Relaxed crystal structures

PtRh3Te8 (P-3m1), relaxed in r2SCAN:
{"group": "P-3m1", "cell": {"a": 7.97, "c": 5.429}, "sites": [["Pt", "1a", 0, 0, 0], ["Rh", "3e", 0.5, 0, 0], ["Te", "2d", "1/3", "2/3", 0.7517], ["Te", "6i", 0.1691, 0.8309, 0.2484]]}

Rh6SbTe15 (R3), relaxed in r2SCAN:
{"group": "R3", "cell": {"a": 9.256, "c": 22.261}, "sites": [["Rh", "9b", 0.5005, 0.0016, 0], ["Rh", "9b", 0.5011, 0.0024, 0.4995], ["Sb", "3a", 0, 0, 0.1855], ["Te", "3a", 0, 0, 0.3142], ["Te", "3a", 0, 0, 0.6858], ["Te", "3a", 0, 0, 0.8142], ["Te", "9b", 0.7462, 0.0009, 0.4374], ["Te", "9b", 0.7455, 0.0004, 0.9368], ["Te", "9b", 0.2515, -0.0014, 0.0623], ["Te", "9b", 0.2548, 0.0003, 0.562]]}

RhTe3 (Pnnm), relaxed in r2SCAN:
{"group": "Pnnm", "cell": {"a": 5.404, "b": 6.505, "c": 11.957}, "sites": [["Rh", "4e", 0, 0, 0.3308], ["Te", "4g", 0.212, 0.3676, 0], ["Te", "8h", 0.2094, 0.3708, 0.3359]]}

Rh3Te8 (P2/m), relaxed in r2SCAN:
{"group": "P2/m", "cell": {"a": 5.407, "b": 8.071, "c": 6.49, "beta": 90.04}, "sites": [["Rh", "1b", 0, 0.5, 0], ["Rh", "2l", 0.5, 0.2543, 0.5], ["Te", "2m", 0.2146, 0, 0.3688], ["Te", "2n", 0.2162, 0.5, 0.3682], ["Te", "4o", 0.7126, 0.2479, 0.1296]]}

AgRhTe2 (R3m), relaxed in r2SCAN:
{"group": "R3m", "cell": {"a": 4.058, "c": 21.157}, "sites": [["Rh", "3a", 0, 0, 0], ["Ag", "3a", 0, 0, 0.1451], ["Te", "3a", 0, 0, 0.2724], ["Te", "3a", 0, 0, 0.7304]]}

Rh3Te8 (P21212), relaxed in r2SCAN:
{"group": "P2_12_12", "cell": {"a": 5.428, "b": 6.496, "c": 16.081}, "sites": [["Rh", "2a", 0, 0, 0.0591], ["Rh", "2a", 0, 0, 0.3138], ["Rh", "2a", 0, 0, 0.5637], ["Te", "4c", 0.2094, 0.3707, 0.0638], ["Te", "4c", 0.2106, 0.3704, 0.3097], ["Te", "4c", 0.2162, 0.3684, 0.5625], ["Te", "4c", 0.2155, 0.3706, 0.814]]}

Rh3Te8 (P21/c), relaxed in r2SCAN:
{"group": "P2_1/n", "cell": {"a": 13.023, "b": 6.499, "c": 6.49, "beta": 90.53}, "sites": [["Rh", "2a", 0, 0, 0], ["Rh", "4e", 0.2488, 0.5143, 0.0075], ["Te", "4e", 0.1852, 0.3819, 0.3696], ["Te", "4e", 0.6862, 0.3652, 0.3723], ["Te", "4e", 0.062, 0.6313, 0.8757], ["Te", "4e", 0.566, 0.6175, 0.8739]]}
